Relaxed structures from a DFT study of these cases:
- a layer of atomic H on the Co/Si-terminated CoSi(100) surface; 10.3 H atoms/nm²
- subsurface interstitial H under the Co/Si-terminated CoSi(100) surface
- inward diffusion of H at the Co/Si-terminated CoSi(100) surface
- outward diffusion of H at the Co/Si-terminated CoSi(100) surface
- the transition state for diffusion of H into the Co/Si-terminated CoSi(100) surface

They can include metastable forms, forms that only their symmetry keeps from distorting, and reference structures, such as a clean host or a free molecule. Many lattices were held, and may come from another functional. Learned potentials proposed many of the starting structures, and made any amorphous part.

A slab (40 Co, 8 H and 40 Si atoms), relaxed in rev-vdW-DF2 with the first 24 atoms held:
88
Lattice="8.833 0 0 0 8.833 0 0 0 23.3" pbc="T T F"
Co 3.776 1.568 5.5
Co 8.193 1.568 5.5
Co 3.776 5.985 5.5
Co 8.193 5.985 5.5
Si 2.903 3.722 5.555
Si 7.319 3.722 5.555
Si 2.903 8.139 5.555
Si 7.319 8.139 5.555
Si 1.514 1.514 6.374
Si 5.93 1.514 6.374
Co 0.64 3.776 6.428
Co 5.056 3.776 6.428
Si 1.514 5.93 6.374
Si 5.93 5.93 6.374
Co 0.64 8.193 6.428
Co 5.056 8.193 6.428
Co 2.848 2.848 7.708
Co 7.265 2.848 7.708
Co 2.848 7.265 7.708
Co 7.265 7.265 7.708
Si 3.722 0.695 7.763
Si 8.139 0.695 7.763
Si 3.722 5.111 7.763
Si 8.139 5.111 7.763
Co 1.574 0.628 8.63
Co 5.994 0.631 8.633
Si 0.688 2.894 8.567
Si 5.108 2.893 8.567
Co 5.991 5.049 8.636
Co 1.574 5.053 8.629
Si 0.689 7.308 8.566
Si 5.104 7.31 8.569
Co 3.785 1.549 9.914
Co 8.192 1.552 9.921
Si 2.912 3.717 9.948
Co 3.78 5.968 9.927
Co 8.197 5.974 9.92
Si 7.322 3.712 9.97
Si 2.909 8.124 9.976
Si 7.321 8.126 9.974
Si 1.498 1.489 10.78
Si 5.929 1.506 10.795
Co 0.642 3.775 10.826
Co 5.058 3.764 10.838
Si 1.52 5.917 10.798
Si 5.929 5.923 10.796
Co 0.645 8.178 10.834
Co 5.067 8.183 10.835
Co 2.826 2.804 12.04
Co 7.273 2.841 12.11
Co 2.843 7.252 12.126
Co 7.259 7.27 12.124
Si 3.735 0.671 12.195
Si 8.136 0.672 12.199
Si 3.716 5.073 12.223
Si 8.15 5.108 12.186
Si 0.697 2.925 13
Si 5.158 2.927 13.012
Co 6.002 5.077 13.032
Si 0.695 7.327 12.997
Si 5.122 7.328 13.011
Co 1.585 0.621 13.078
Co 5.982 0.645 13.072
Co 1.58 5.037 13.082
H 2.935 2.827 13.623
Co 8.19 1.598 14.287
Co 3.74 1.657 14.329
Co 3.758 6.012 14.313
Co 8.178 6.024 14.293
Si 7.369 3.755 14.486
Si 2.942 8.169 14.524
Si 7.339 8.189 14.602
Si 2.956 3.906 15.149
Si 1.483 1.604 15.199
Si 5.94 1.647 15.188
Co 5.174 3.84 15.185
Si 5.939 6.018 15.188
Si 1.51 6.068 15.158
Co 5.121 8.25 15.238
Co 0.701 3.852 15.302
Co 0.687 8.238 15.251
H 1.325 0.318 16.39
H 5.73 4.807 16.41
H 8.807 7.804 16.482
H 8.79 3.668 16.715
H 4.606 8.049 16.745
H 5.282 8.614 16.8
H 0.706 4.089 16.893
